Relaxed crystal structures

K4SnO4 (P-1), relaxed in r2SCAN:
{"group": "P-1", "cell": {"a": 6.502, "b": 6.516, "c": 9.736, "alpha": 71.77, "beta": 79.76, "gamma": 67.15}, "sites": [["K", "2i", 0.2224, 0.4604, 0.1157], ["K", "2i", 0.2417, 0.2622, 0.5258], ["K", "2i", 0.2573, 0.9129, 0.3314], ["K", "2i", 0.2746, 0.0112, 0.9409], ["Sn", "2i", 0.2785, 0.6549, 0.7467], ["O", "2i", 0.0327, 0.7964, 0.8787], ["O", "2i", 0.1324, 0.66, 0.585], ["O", "2i", 0.4641, 0.3419, 0.8544], ["O", "2i", 0.4679, 0.8468, 0.6921]]}

Ba2Sn3O8 (C2/m), relaxed in r2SCAN:
{"group": "C2/m", "cell": {"a": 12.628, "b": 6.49, "c": 5.475, "beta": 110.01}, "sites": [["Ba", "4i", 0.2822, 0, 0.832], ["Sn", "2a", 0, 0, 0], ["Sn", "4h", 0, 0.2594, 0.5], ["O", "4i", 0.0914, 0, 0.4031], ["O", "4i", 0.3966, 0, 0.5215], ["O", "8j", 0.0929, 0.2169, 0.8853]]}

SnGeO4 (P21/c), relaxed in r2SCAN:
{"group": "P2_1/c", "cell": {"a": 6.09, "b": 4.619, "c": 5.469, "beta": 123.98}, "sites": [["Sn", "2a", 0, 0, 0], ["Ge", "2b", 0.5, 0, 0], ["O", "4e", 0.1663, 0.3289, 0.2972], ["O", "4e", 0.6374, 0.2926, 0.3078]]}

SnO2 (P42/mnm), relaxed in HSEsol:
{"group": "P4_2/mnm", "cell": {"a": 4.719, "c": 3.173}, "sites": [["Sn", "2a", 0, 0, 0], ["O", "4f", 0.306, 0.306, 0]]}
